Relaxed structures from a DFT study of these cases:
- WF6 adsorbed on a full inhibitor layer of bis(dimethylamino)dimethylsilane (bound by SiMe2(NMe2)2 + H* → SiC4H12N* + C2H7N; 1.8 per nm²) on amorphous Al2O3 with 7.2 OH per nm²
- the reaction WF6 → WF5* + F* at a full inhibitor layer of bis(dimethylamino)dimethylsilane (bound by SiMe2(NMe2)2 + H* → SiC4H12N* + C2H7N; 1.8 per nm²) on amorphous Al2O3 with 7.2 OH per nm²
- the reaction O-H* + WF6 → O-WF5* + HF at a full inhibitor layer of bis(dimethylamino)dimethylsilane (bound by SiMe2(NMe2)2 + H* → SiC4H12N* + C2H7N; 1.8 per nm²) on amorphous Al2O3 with 7.2 OH per nm²
- the reaction O-[C4H12NSi]* + WF6 → O-WF5* + [C4H12NSi]F at a full inhibitor layer of bis(dimethylamino)dimethylsilane (bound by SiMe2(NMe2)2 + H* → SiC4H12N* + C2H7N; 1.8 per nm²) on amorphous Al2O3 with 7.2 OH per nm²
- WF6 adsorbed on a full inhibitor layer of bis(dimethylamino)dimethylsilane (bound by SiMe2(NMe2)2 + H* → SiC4H12N* + C2H7N; 1.8 per nm²), less one molecule per cell, on amorphous Al2O3 with 7.2 OH per nm²
- the reaction O-[C4H12NSi]* + WF6 → O-WF5* + [C4H12NSi]F at a full inhibitor layer of bis(dimethylamino)dimethylsilane (bound by SiMe2(NMe2)2 + H* → SiC4H12N* + C2H7N; 1.8 per nm²), less one molecule per cell, on amorphous Al2O3 with 7.2 OH per nm²
- the reaction O-H* + WF6 → O-WF5* + HF at a full inhibitor layer of bis(dimethylamino)dimethylsilane (bound by SiMe2(NMe2)2 + H* → SiC4H12N* + C2H7N; 1.8 per nm²), less one molecule per cell, on amorphous Al2O3 with 7.2 OH per nm²
- the reaction WF6 → WF5* + F* at a full inhibitor layer of bis(dimethylamino)dimethylsilane (bound by SiMe2(NMe2)2 + H* → SiC4H12N* + C2H7N; 1.8 per nm²), less one molecule per cell, on amorphous Al2O3 with 7.2 OH per nm²

They can include metastable forms and reference structures, such as a clean host or a free molecule. Learned potentials proposed many of the starting structures, and made any amorphous part.

A slab (Al36C8F6H36N2O61Si2W), relaxed in r2SCAN+rVV10 with the first 52 atoms held:
152
Lattice="10.3634 0 0 -0.0736 10.699 0 0 0 30" pbc="T T F"
H 0.559 4.656 6
H 9.607 0.713 6.199
H 5.632 10.403 6.731
O 0.467 5.129 6.829
O 9.748 10.666 6.761
H 9.216 6.821 7.071
O 5.081 10.394 7.52
H 5.85 3.325 7.611
H 1.074 0.032 7.696
O 8.667 6.339 7.703
O 9.895 2.857 7.856
O 7.309 9.059 7.923
O 7.394 1.112 8.008
O 5.21 2.731 8.013
O 2.407 3.369 8.13
Al 9.449 4.684 8.081
Al 1.776 5.05 8.104
O 2.843 6.349 8.106
Al 8.641 10.293 8.097
O 1.708 0.529 8.281
Al 1.059 2.227 8.485
Al 5.694 1.061 8.626
O 7.882 4.029 8.639
O 9.609 8.793 8.656
Al 8.473 2.212 8.85
Al 5.698 9.097 8.78
Al 8.071 7.672 8.858
O 3.776 9.044 9.201
Al 3.864 3.176 9.336
O 0.419 4.942 9.326
O 9.387 0.712 9.424
Al 3.141 7.388 9.432
O 4.031 1.361 9.509
O 6.329 7.542 9.528
Al 2.936 10.63 9.5
O 5.972 10.427 9.972
Al 6.879 4.149 10.114
O 0.801 2.328 10.245
O 5.134 4.168 10.174
Al 10.305 8.272 10.16
O 1.593 7.613 10.329
O 9.011 7.104 10.36
O 7.605 2.534 10.503
O 2.728 4.054 10.619
Al 0.226 0.58 10.739
O 4.096 6.629 10.674
Al 0.954 4.024 10.781
O 1.936 10.629 10.955
O 7.274 5.504 11.122
Al 5.875 6.843 11.183
O 9.971 9.604 11.252
Al 4.009 4.947 11.604
Al 5.895 10.116 11.633
Al 8.888 5.934 11.7
O 10.081 4.589 11.957
Al 8.009 1.805 12.098
Al 1.993 7.295 12.094
O 9.728 1.308 12.178
O 6.369 8.443 12.18
O 4.397 10.551 12.46
O 6.896 0.522 12.595
O 2.47 5.654 12.578
O 5.237 5.967 12.62
O 0.293 7.484 12.723
Al 2.566 10.417 12.722
O 4.47 3.589 12.787
Al 10.094 9.19 12.912
O 2.756 8.541 13.075
O 2.267 1.524 13.2
O 7.575 3.064 13.232
O 8.643 5.956 13.512
O 0.904 10.267 13.546
Al 0.413 1.268 13.677
Al 3.466 2.574 13.811
Al 5.97 3.363 13.794
Al 9.755 4.42 13.835
Al 7.055 8.526 13.851
Al 5.311 0.255 14.013
O 8.802 8.684 13.973
O 0.104 2.899 14.293
Al 2.274 5.444 14.316
Al 5.123 6.179 14.321
O 5.035 1.924 14.502
Al 10.001 7.108 14.495
O 0.577 5.554 14.589
O 9.329 0.83 14.808
O 6.494 7.168 14.788
O 6.524 9.972 14.805
O 3.637 10.194 14.776
O 2.847 3.858 14.899
O 6.033 4.749 14.916
O 3.498 6.624 14.867
Al 2.822 8.417 14.971
Al 7.644 5.672 15.068
O 1.019 8.051 15.299
O 8.628 4.199 15.387
Al 9.126 2.497 15.518
H 3.317 10.642 15.578
Al 8.022 10.603 15.591
H 2.512 3.561 15.787
O 8.842 6.801 15.933
F 2.059 1.359 16.029
H 8.555 7.654 16.325
H 0.97 7.897 16.301
O 7.584 1.557 16.358
O 3.239 8.591 16.687
O 8.481 9.472 16.825
O 10.155 2.331 17.012
H 4.648 2.869 17.087
H 9.382 9.613 17.146
H 1.573 5.407 17.157
F 2.261 3.252 17.301
H 3.881 5.594 17.322
F 0.819 10.543 17.292
H 5.93 4.037 17.364
H 5.181 10.411 17.396
H 10.251 5.698 17.55
Si 6.662 1.694 17.703
C 5.498 3.107 17.73
W 1.236 1.652 17.809
C 0.913 5.872 17.884
H 8.488 3.899 18.025
N 1.176 7.309 17.976
Si 2.891 7.789 18.041
C 5.912 0.086 18.188
C 3.964 6.26 18.181
H 5.009 6.585 18.249
H 6.591 10.015 18.372
F 2.89 1.011 18.484
H 9.583 7.737 18.611
H 5.087 3.269 18.729
H 8.811 1.579 18.8
H 1.076 5.354 18.839
C 0.251 7.91 18.936
N 7.948 2.098 19.026
C 8.323 3.546 19.041
H 0.409 8.984 19.016
H 5.275 0.215 19.064
H 3.734 5.672 19.074
F 0.073 0.85 19.166
F 1.218 2.819 19.301
H 7.511 4.108 19.5
H 9.244 3.662 19.61
C 3.164 8.772 19.6
H 2.662 9.737 19.606
H 4.233 8.948 19.74
H 0.359 7.468 19.939
H 7.46 0.571 20.402
C 7.568 1.653 20.394
H 2.814 8.193 20.46
H 6.626 2.121 20.676
H 8.354 1.946 21.088

A slab (Al36C8F6H36N2O61Si2W), relaxed in r2SCAN+rVV10 with the first 52 atoms held:
152
Lattice="10.3634 0 0 -0.0736 10.699 0 0 0 30" pbc="T T F"
H 0.559 4.656 6
H 9.607 0.713 6.199
H 5.632 10.403 6.731
O 0.467 5.129 6.829
O 9.748 10.666 6.761
H 9.216 6.821 7.071
O 5.081 10.394 7.52
H 5.85 3.325 7.611
H 1.074 0.032 7.696
O 8.667 6.339 7.703
O 9.895 2.857 7.856
O 7.309 9.059 7.923
O 7.394 1.112 8.008
O 5.21 2.731 8.013
O 2.407 3.369 8.13
Al 9.449 4.684 8.081
Al 1.776 5.05 8.104
O 2.843 6.349 8.106
Al 8.641 10.293 8.097
O 1.708 0.529 8.281
Al 1.059 2.227 8.485
Al 5.694 1.061 8.626
O 7.882 4.029 8.639
O 9.609 8.793 8.656
Al 8.473 2.212 8.85
Al 5.698 9.097 8.78
Al 8.071 7.672 8.858
O 3.776 9.044 9.201
Al 3.864 3.176 9.336
O 0.419 4.942 9.326
O 9.387 0.712 9.424
Al 3.141 7.388 9.432
O 4.031 1.361 9.509
O 6.329 7.542 9.528
Al 2.936 10.63 9.5
O 5.972 10.427 9.972
Al 6.879 4.149 10.114
O 0.801 2.328 10.245
O 5.134 4.168 10.174
Al 10.305 8.272 10.16
O 1.593 7.613 10.329
O 9.011 7.104 10.36
O 7.605 2.534 10.503
O 2.728 4.054 10.619
Al 0.226 0.58 10.739
O 4.096 6.629 10.674
Al 0.954 4.024 10.781
O 1.936 10.629 10.955
O 7.274 5.504 11.122
Al 5.875 6.843 11.183
O 9.971 9.604 11.252
Al 4.009 4.947 11.604
Al 5.88 10.118 11.642
Al 8.892 5.933 11.702
O 10.055 4.545 11.952
Al 8.01 1.812 12.087
Al 1.992 7.263 12.083
O 9.739 1.325 12.214
O 6.364 8.453 12.206
O 4.384 10.535 12.506
O 6.883 0.547 12.58
O 2.474 5.641 12.566
O 5.236 5.97 12.615
O 0.274 7.417 12.661
Al 2.548 10.397 12.689
O 4.509 3.566 12.764
Al 10.1 9.119 12.894
O 2.726 8.536 13.066
O 7.624 3.116 13.177
O 2.31 1.423 13.334
O 8.615 5.92 13.511
O 0.871 10.23 13.537
Al 0.391 1.209 13.716
Al 3.495 2.588 13.831
Al 6.008 3.341 13.774
Al 9.677 4.36 13.809
Al 7.069 8.525 13.889
O 8.818 8.601 13.941
Al 5.357 0.237 14.042
O 0.314 2.921 14.327
Al 2.272 5.348 14.313
Al 5.133 6.153 14.317
O 5.074 1.914 14.496
O 0.552 5.514 14.539
Al 9.961 7.042 14.456
H 1.251 3.249 14.65
O 2.639 3.736 14.815
O 6.491 7.155 14.81
O 6.635 10.017 14.813
O 6.047 4.724 14.897
O 3.492 6.566 14.853
Al 2.842 8.324 14.935
O 3.909 9.956 14.914
O 9.4 0.941 14.95
Al 7.641 5.624 15.092
O 0.972 8.067 15.194
O 8.648 4.127 15.333
Al 8.052 10.674 15.704
Al 9.14 2.515 15.895
O 8.855 6.735 15.94
H 3.945 10.037 15.882
H 0.748 8.384 16.095
H 8.546 7.587 16.32
O 7.637 1.543 16.528
O 3.095 8.475 16.697
O 8.507 9.385 16.767
H 4.525 1.245 16.939
H 0.967 6.01 17.135
H 9.401 9.354 17.137
O 10.139 2.604 17.302
H 0.419 3.314 17.342
H 1.703 10.631 17.27
H 4.415 3.473 17.359
H 5.165 5.064 17.352
H 2.616 5.499 17.55
H 5.287 10.522 17.61
C 5.142 0.886 17.765
Si 6.729 1.845 17.917
C 5.092 4.122 17.912
C 1.779 6.134 17.858
H 7.471 5.338 18.02
Si 2.334 7.913 17.999
N 6.399 3.521 18.07
N 0.855 8.895 18.122
H 0.288 0.224 18.171
C 1.137 10.337 18.156
C 7.371 4.433 18.639
H 4.553 0.965 18.682
H 8.358 3.972 18.695
H 1.424 5.764 18.821
F 2.218 2.708 18.921
H 4.635 4.36 18.884
H 1.72 10.623 19.044
H 10.099 7.454 19.178
C -0.014 8.514 19.243
H 9.415 9.081 19.214
H 7.885 0.153 19.259
C 7.755 1.236 19.338
H 8.748 1.689 19.324
H 4.309 7.511 19.402
C 3.411 8.127 19.505
H 7.078 4.764 19.646
H 3.737 9.162 19.627
F 0.327 3.99 20.196
H 0.456 8.707 20.218
H 7.279 1.455 20.296
H 2.909 7.817 20.424
F 0.725 1.487 20.738
W 1.788 2.986 20.688
F 2.834 4.505 20.687
F 3.246 1.961 21.156
F 1.434 3.286 22.47

A slab (Al36C8F6H36N2O61Si2W), relaxed in r2SCAN+rVV10 with the first 52 atoms held:
152
Lattice="10.3634 0 0 -0.0736 10.699 0 0 0 30" pbc="T T F"
H 0.559 4.656 6
H 9.607 0.713 6.199
H 5.632 10.403 6.731
O 0.467 5.129 6.829
O 9.748 10.666 6.761
H 9.216 6.821 7.071
O 5.081 10.394 7.52
H 5.85 3.325 7.611
H 1.074 0.032 7.696
O 8.667 6.339 7.703
O 9.895 2.857 7.856
O 7.309 9.059 7.923
O 7.394 1.112 8.008
O 5.21 2.731 8.013
O 2.407 3.369 8.13
Al 9.449 4.684 8.081
Al 1.776 5.05 8.104
O 2.843 6.349 8.106
Al 8.641 10.293 8.097
O 1.708 0.529 8.281
Al 1.059 2.227 8.485
Al 5.694 1.061 8.626
O 7.882 4.029 8.639
O 9.609 8.793 8.656
Al 8.473 2.212 8.85
Al 5.698 9.097 8.78
Al 8.071 7.672 8.858
O 3.776 9.044 9.201
Al 3.864 3.176 9.336
O 0.419 4.942 9.326
O 9.387 0.712 9.424
Al 3.141 7.388 9.432
O 4.031 1.361 9.509
O 6.329 7.542 9.528
Al 2.936 10.63 9.5
O 5.972 10.427 9.972
Al 6.879 4.149 10.114
O 0.801 2.328 10.245
O 5.134 4.168 10.174
Al 10.305 8.272 10.16
O 1.593 7.613 10.329
O 9.011 7.104 10.36
O 7.605 2.534 10.503
O 2.728 4.054 10.619
Al 0.226 0.58 10.739
O 4.096 6.629 10.674
Al 0.954 4.024 10.781
O 1.936 10.629 10.955
O 7.274 5.504 11.122
Al 5.875 6.843 11.183
O 9.971 9.604 11.252
Al 4.009 4.947 11.604
Al 5.879 10.119 11.642
Al 8.892 5.933 11.702
O 10.054 4.544 11.951
Al 8.011 1.812 12.087
Al 1.991 7.262 12.083
O 9.739 1.326 12.213
O 6.364 8.454 12.204
O 4.382 10.534 12.507
O 6.88 0.55 12.579
O 2.474 5.641 12.568
O 5.236 5.969 12.615
O 0.271 7.414 12.658
Al 2.547 10.396 12.69
O 4.51 3.564 12.762
Al 10.099 9.117 12.894
O 2.722 8.535 13.069
O 7.629 3.117 13.177
O 2.31 1.423 13.336
O 8.614 5.916 13.511
O 0.87 10.229 13.537
Al 0.39 1.208 13.715
Al 3.495 2.589 13.832
Al 6.01 3.339 13.771
Al 9.673 4.355 13.808
Al 7.066 8.524 13.889
O 8.815 8.597 13.937
Al 5.351 0.236 14.043
O 0.315 2.919 14.33
Al 2.271 5.349 14.315
Al 5.132 6.153 14.317
O 5.074 1.914 14.497
O 0.55 5.51 14.536
Al 9.958 7.038 14.453
H 1.249 3.248 14.651
O 2.643 3.739 14.818
O 6.49 7.154 14.811
O 6.63 10.018 14.81
O 9.396 0.94 14.944
O 6.048 4.722 14.894
O 3.491 6.569 14.857
Al 2.834 8.325 14.94
O 3.901 9.957 14.919
Al 7.641 5.621 15.091
O 0.964 8.063 15.191
O 8.65 4.124 15.337
Al 8.047 10.679 15.699
Al 9.151 2.513 15.899
O 8.853 6.733 15.94
H 3.931 10.049 15.886
H 0.74 8.37 16.097
H 8.539 7.587 16.313
O 7.647 1.543 16.535
O 3.067 8.482 16.705
O 8.492 9.38 16.753
H 4.534 1.295 16.972
H 1.035 5.954 17.073
H 9.389 9.342 17.113
O 10.157 2.574 17.301
H 5.309 5.081 17.318
H 0.469 3.252 17.356
H 4.484 3.529 17.407
H 1.693 10.61 17.46
H 2.675 5.483 17.564
H 5.308 10.544 17.562
C 5.163 0.898 17.771
C 1.808 6.094 17.835
Si 6.761 1.84 17.94
C 5.194 4.173 17.926
Si 2.311 7.888 17.997
N 6.468 3.518 18.123
H 7.619 5.29 18.084
N 0.797 8.818 18.118
H 0.173 0.131 18.179
C 1.031 10.264 18.256
H 4.591 0.929 18.701
C 7.459 4.4 18.712
H 8.423 3.901 18.808
H 1.415 5.707 18.778
H 4.753 4.486 18.884
F 2.411 2.686 19.024
H 9.985 7.294 18.979
H 7.905 0.105 19.235
C 10.248 8.337 19.164
H 9.323 8.919 19.162
H 1.488 10.518 19.223
C 7.79 1.188 19.34
H 8.789 1.628 19.327
H 4.275 7.537 19.432
C 3.362 8.133 19.515
H 3.662 9.177 19.627
H 7.141 4.755 19.703
H 0.323 8.418 20.17
H 7.323 1.391 20.306
H 2.853 7.823 20.431
F 2.899 4.729 20.608
W 2.45 2.958 20.844
F 0.666 3.4 20.795
F 4.243 2.53 20.851
F 2.035 1.189 21.142
F 2.485 3.221 22.665

A slab (Al36C8F6H36N2O61Si2W), relaxed in r2SCAN+rVV10 with the first 52 atoms held:
152
Lattice="10.3634 0 0 -0.0736 10.699 0 0 0 30" pbc="T T F"
H 0.559 4.656 6
H 9.607 0.713 6.199
H 5.632 10.403 6.731
O 0.467 5.129 6.829
O 9.748 10.666 6.761
H 9.216 6.821 7.071
O 5.081 10.394 7.52
H 5.85 3.325 7.611
H 1.074 0.032 7.696
O 8.667 6.339 7.703
O 9.895 2.857 7.856
O 7.309 9.059 7.923
O 7.394 1.112 8.008
O 5.21 2.731 8.013
O 2.407 3.369 8.13
Al 9.449 4.684 8.081
Al 1.776 5.05 8.104
O 2.843 6.349 8.106
Al 8.641 10.293 8.097
O 1.708 0.529 8.281
Al 1.059 2.227 8.485
Al 5.694 1.061 8.626
O 7.882 4.029 8.639
O 9.609 8.793 8.656
Al 8.473 2.212 8.85
Al 5.698 9.097 8.78
Al 8.071 7.672 8.858
O 3.776 9.044 9.201
Al 3.864 3.176 9.336
O 0.419 4.942 9.326
O 9.387 0.712 9.424
Al 3.141 7.388 9.432
O 4.031 1.361 9.509
O 6.329 7.542 9.528
Al 2.936 10.63 9.5
O 5.972 10.427 9.972
Al 6.879 4.149 10.114
O 0.801 2.328 10.245
O 5.134 4.168 10.174
Al 10.305 8.272 10.16
O 1.593 7.613 10.329
O 9.011 7.104 10.36
O 7.605 2.534 10.503
O 2.728 4.054 10.619
Al 0.226 0.58 10.739
O 4.096 6.629 10.674
Al 0.954 4.024 10.781
O 1.936 10.629 10.955
O 7.274 5.504 11.122
Al 5.875 6.843 11.183
O 9.971 9.604 11.252
Al 4.009 4.947 11.604
Al 5.88 10.118 11.642
Al 8.892 5.933 11.703
O 10.054 4.545 11.951
Al 8.01 1.813 12.087
Al 1.991 7.263 12.083
O 9.739 1.326 12.213
O 6.366 8.453 12.205
O 4.383 10.535 12.506
O 6.882 0.549 12.581
O 2.472 5.641 12.565
O 5.236 5.969 12.615
O 0.273 7.417 12.662
Al 2.547 10.396 12.69
O 4.51 3.565 12.764
Al 10.098 9.119 12.895
O 2.724 8.535 13.067
O 7.627 3.117 13.178
O 2.309 1.422 13.333
O 8.614 5.919 13.512
O 0.87 10.229 13.538
Al 0.389 1.208 13.716
Al 3.494 2.587 13.829
Al 6.009 3.34 13.774
Al 9.673 4.356 13.809
Al 7.067 8.523 13.889
O 8.817 8.6 13.942
Al 5.354 0.236 14.042
O 0.313 2.918 14.33
Al 2.27 5.348 14.311
Al 5.133 6.152 14.317
O 5.074 1.914 14.496
O 0.55 5.511 14.537
Al 9.962 7.041 14.458
H 1.252 3.248 14.649
O 2.636 3.735 14.812
O 6.49 7.154 14.811
O 6.631 10.016 14.811
O 9.395 0.94 14.946
O 6.047 4.723 14.898
O 3.492 6.565 14.852
Al 2.841 8.323 14.938
O 3.903 9.96 14.916
Al 7.641 5.623 15.093
O 0.974 8.062 15.199
O 8.648 4.124 15.336
Al 8.047 10.675 15.701
Al 9.141 2.512 15.896
O 8.854 6.734 15.942
H 3.941 10.042 15.884
H 0.757 8.358 16.112
H 8.544 7.587 16.32
O 7.636 1.54 16.528
O 3.1 8.471 16.7
O 8.502 9.385 16.763
H 4.53 1.265 16.947
H 1.037 5.932 17.09
H 9.397 9.359 17.127
O 10.138 2.588 17.305
H 0.445 3.273 17.337
H 4.447 3.489 17.391
H 5.217 5.071 17.378
H 2.701 5.459 17.489
H 1.74 10.589 17.481
H 5.275 10.532 17.619
C 5.142 0.898 17.774
C 1.849 6.065 17.811
Si 6.742 1.836 17.927
C 5.134 4.132 17.942
H 7.541 5.31 18.05
Si 2.357 7.856 17.988
N 6.433 3.513 18.098
N 0.849 8.79 18.131
H 0.243 0.104 18.258
C 1.101 10.23 18.289
H 4.553 0.981 18.692
H 8.393 3.93 18.742
C 7.417 4.411 18.673
H 1.508 5.671 18.77
F 2.201 2.698 18.928
H 4.68 4.378 18.914
H 10.042 7.264 18.992
H 7.89 0.111 19.23
C 10.302 8.307 19.177
H 9.376 8.887 19.177
H 1.592 10.458 19.246
C 7.775 1.194 19.328
H 8.774 1.633 19.306
H 4.338 7.46 19.383
C 3.429 8.057 19.5
H 3.736 9.095 19.644
H 7.118 4.752 19.675
F 0.364 4.039 20.223
H 0.377 8.39 20.183
H 7.32 1.403 20.299
H 2.931 7.717 20.411
F 0.639 1.517 20.719
W 1.776 2.96 20.698
F 2.887 4.432 20.728
F 3.181 1.856 21.147
F 1.431 3.242 22.484

A slab (Al36C8H36N2O61Si2), relaxed in r2SCAN+rVV10 with the first 52 atoms held:
145
Lattice="10.3634 0 0 -0.0736 10.699 0 0 0 27.5" pbc="T T F"
H 0.559 4.656 6
H 9.607 0.713 6.199
H 5.632 10.403 6.731
O 0.467 5.129 6.829
O 9.748 10.666 6.761
H 9.216 6.821 7.071
O 5.081 10.394 7.52
H 5.85 3.325 7.611
H 1.074 0.032 7.696
O 8.667 6.339 7.703
O 9.895 2.857 7.856
O 7.309 9.059 7.923
O 7.394 1.112 8.008
O 5.21 2.731 8.013
O 2.407 3.369 8.13
Al 9.449 4.684 8.081
Al 1.776 5.05 8.104
O 2.843 6.349 8.106
Al 8.641 10.293 8.097
O 1.708 0.529 8.281
Al 1.059 2.227 8.485
Al 5.694 1.061 8.626
O 7.882 4.029 8.639
O 9.609 8.793 8.656
Al 8.473 2.212 8.85
Al 5.698 9.097 8.78
Al 8.071 7.672 8.858
O 3.776 9.044 9.201
Al 3.864 3.176 9.336
O 0.419 4.942 9.326
O 9.387 0.712 9.424
Al 3.141 7.388 9.432
O 4.031 1.361 9.509
O 6.329 7.542 9.528
Al 2.936 10.63 9.5
O 5.972 10.427 9.972
Al 6.879 4.149 10.114
O 0.801 2.328 10.245
O 5.134 4.168 10.174
Al 10.305 8.272 10.16
O 1.593 7.613 10.329
O 9.011 7.104 10.36
O 7.605 2.534 10.503
O 2.728 4.054 10.619
Al 0.226 0.58 10.739
O 4.096 6.629 10.674
Al 0.954 4.024 10.781
O 1.936 10.629 10.955
O 7.274 5.504 11.122
Al 5.875 6.843 11.183
O 9.971 9.604 11.252
Al 4.009 4.947 11.604
Al 5.876 10.115 11.638
Al 8.893 5.926 11.708
O 10.065 4.546 11.955
Al 8.005 1.811 12.09
Al 1.992 7.278 12.083
O 9.728 1.312 12.201
O 6.365 8.454 12.204
O 4.377 10.546 12.489
O 6.865 0.552 12.583
O 2.478 5.652 12.567
O 5.234 5.974 12.618
O 0.282 7.431 12.672
Al 2.545 10.394 12.692
O 4.487 3.596 12.793
Al 10.094 9.135 12.9
O 2.736 8.532 13.079
O 7.607 3.115 13.173
O 2.296 1.436 13.301
O 8.625 5.914 13.514
O 0.883 10.231 13.54
Al 0.368 1.22 13.717
Al 3.502 2.551 13.788
Al 6.009 3.35 13.787
Al 9.695 4.332 13.831
Al 7.073 8.524 13.888
O 8.821 8.597 13.949
Al 5.365 0.24 14.023
Al 2.256 5.402 14.299
Al 5.144 6.164 14.321
O 0.237 2.883 14.374
O 5.062 1.919 14.485
O 0.552 5.502 14.547
Al 9.965 7.042 14.453
H 1.599 3.335 14.792
O 2.575 3.713 14.798
O 6.501 7.155 14.811
O 6.621 10.011 14.806
O 9.384 0.855 14.915
O 6.035 4.726 14.908
O 3.5 6.558 14.88
O 3.887 10.004 14.885
Al 2.829 8.348 14.957
Al 7.653 5.62 15.102
O 1.005 7.997 15.234
O 8.643 4.133 15.357
Al 8.025 10.679 15.712
Al 9.247 2.498 15.801
O 8.861 6.744 15.943
H 3.904 10.103 15.851
H 0.874 7.928 16.224
H 8.562 7.602 16.318
O 7.678 1.568 16.505
O 3.124 8.557 16.707
O 8.407 9.38 16.804
H 4.646 1.688 17.054
H 2.268 6.027 17.226
O 10.194 2.452 17.255
H 0.533 3.088 17.384
H 0.551 5.58 17.356
H 9.121 9.516 17.429
H 5.012 3.954 17.533
H 6.099 5.343 17.548
H 5.261 0.147 17.673
H 0.9 10.619 17.682
C 1.372 6.114 17.847
C 5.218 1.226 17.862
Si 6.953 1.894 17.985
N 1.021 7.525 18.019
C 5.794 4.446 18.111
Si 2.377 8.648 18.13
H 2.524 0.389 18.339
N 6.916 3.567 18.344
H 8.437 5.028 18.281
C 1.656 10.342 18.424
H 9.375 7.173 18.538
H 4.673 1.37 18.799
H 1.58 5.625 18.81
C 10.266 7.658 18.945
C 8.034 4.259 18.956
H 5.364 4.805 19.057
H 10.035 8.708 19.129
H 8.999 1.172 19.153
H 8.845 3.566 19.174
H 7.688 10.604 19.171
C 7.931 0.98 19.278
H 3.989 7.186 19.303
H 1.213 10.463 19.415
C 3.557 8.172 19.491
H 4.386 8.883 19.556
H 7.725 4.756 19.887
H 0.119 7.194 19.919
H 7.636 1.272 20.288
H 3.067 8.145 20.468

A slab (Al36C8F6H36N2O61Si2W), relaxed in r2SCAN+rVV10 with the first 52 atoms held:
152
Lattice="10.3634 0 0 -0.0736 10.699 0 0 0 30" pbc="T T F"
H 0.559 4.656 6
H 9.607 0.713 6.199
H 5.632 10.403 6.731
O 0.467 5.129 6.829
O 9.748 10.666 6.761
H 9.216 6.821 7.071
O 5.081 10.394 7.52
H 5.85 3.325 7.611
H 1.074 0.032 7.696
O 8.667 6.339 7.703
O 9.895 2.857 7.856
O 7.309 9.059 7.923
O 7.394 1.112 8.008
O 5.21 2.731 8.013
O 2.407 3.369 8.13
Al 9.449 4.684 8.081
Al 1.776 5.05 8.104
O 2.843 6.349 8.106
Al 8.641 10.293 8.097
O 1.708 0.529 8.281
Al 1.059 2.227 8.485
Al 5.694 1.061 8.626
O 7.882 4.029 8.639
O 9.609 8.793 8.656
Al 8.473 2.212 8.85
Al 5.698 9.097 8.78
Al 8.071 7.672 8.858
O 3.776 9.044 9.201
Al 3.864 3.176 9.336
O 0.419 4.942 9.326
O 9.387 0.712 9.424
Al 3.141 7.388 9.432
O 4.031 1.361 9.509
O 6.329 7.542 9.528
Al 2.936 10.63 9.5
O 5.972 10.427 9.972
Al 6.879 4.149 10.114
O 0.801 2.328 10.245
O 5.134 4.168 10.174
Al 10.305 8.272 10.16
O 1.593 7.613 10.329
O 9.011 7.104 10.36
O 7.605 2.534 10.503
O 2.728 4.054 10.619
Al 0.226 0.58 10.739
O 4.096 6.629 10.674
Al 0.954 4.024 10.781
O 1.936 10.629 10.955
O 7.274 5.504 11.122
Al 5.875 6.843 11.183
O 9.971 9.604 11.252
Al 4.009 4.947 11.604
Al 5.88 10.117 11.64
Al 8.893 5.927 11.709
O 10.062 4.545 11.959
Al 8.013 1.804 12.093
Al 1.987 7.293 12.08
O 9.735 1.311 12.205
O 6.36 8.449 12.2
O 2.467 5.663 12.544
O 4.377 10.537 12.489
O 6.879 0.543 12.58
O 5.235 5.968 12.618
O 0.277 7.44 12.68
Al 2.54 10.394 12.699
O 4.492 3.593 12.785
Al 10.082 9.146 12.902
O 2.739 8.532 13.083
O 2.271 1.455 13.24
O 7.62 3.093 13.213
O 8.613 5.906 13.518
O 0.883 10.224 13.552
Al 0.38 1.212 13.728
Al 3.491 2.537 13.761
Al 6.001 3.343 13.787
Al 9.685 4.338 13.832
Al 7.059 8.521 13.883
O 8.806 8.601 13.943
Al 5.323 0.227 14.036
Al 2.241 5.421 14.267
Al 5.131 6.159 14.32
O 0.165 2.863 14.402
O 5.05 1.911 14.466
O 0.54 5.501 14.539
Al 9.964 7.052 14.459
O 2.581 3.736 14.731
O 6.486 7.153 14.81
O 6.574 9.996 14.808
O 9.335 0.817 14.89
H 1.656 3.349 14.859
O 6.03 4.723 14.918
O 3.488 6.554 14.868
O 3.792 10.055 14.879
Al 2.82 8.361 14.971
Al 7.641 5.638 15.109
O 1.01 7.98 15.253
O 8.635 4.15 15.4
Al 9.148 2.472 15.687
Al 7.986 10.646 15.718
H 3.694 10.277 15.819
O 8.847 6.77 15.931
F 1.968 1.252 16.127
H 0.93 7.862 16.243
H 8.541 7.632 16.302
O 7.679 1.57 16.503
O 3.137 8.534 16.716
O 8.352 9.343 16.803
H 5.135 3.329 16.876
H 1.633 5.406 17.008
H 4.658 1.664 17.146
O 10.242 2.26 17.162
F 0.624 10.289 17.214
H 9.154 9.449 17.324
F 2.461 3.275 17.36
H 10.297 5.541 17.413
H 3.942 5.617 17.371
C 5.209 2.498 17.577
H 6.54 4.787 17.616
C 0.942 5.758 17.771
W 1.173 1.284 17.872
Si 6.948 2.032 17.961
N 1.123 7.182 17.997
H 8.16 5.373 18.055
Si 2.807 7.748 18.084
H 2.362 3.725 18.176
C 3.953 6.274 18.244
H 4.973 6.656 18.345
F 2.897 0.719 18.357
C 7.315 4.755 18.384
H 4.705 2.778 18.505
N 7.731 3.393 18.645
H 9.493 7.447 18.602
H 6.45 10.414 18.65
H 1.105 5.174 18.697
C 0.141 7.655 18.969
C 7.044 0.567 19.096
H 3.751 5.672 19.137
H 0.233 8.727 19.13
H 8.066 0.246 19.299
F 0.202 0.478 19.261
F 1.409 2.503 19.313
H 6.896 5.223 19.286
H 9.621 3.884 19.439
C 3.026 8.761 19.628
H 4.002 9.252 19.622
C 8.718 3.325 19.704
H 2.275 9.534 19.779
H 9.013 2.298 19.905
H 0.246 7.152 19.942
H 6.56 0.797 20.048
H 2.994 8.095 20.496
H 8.322 3.756 20.634
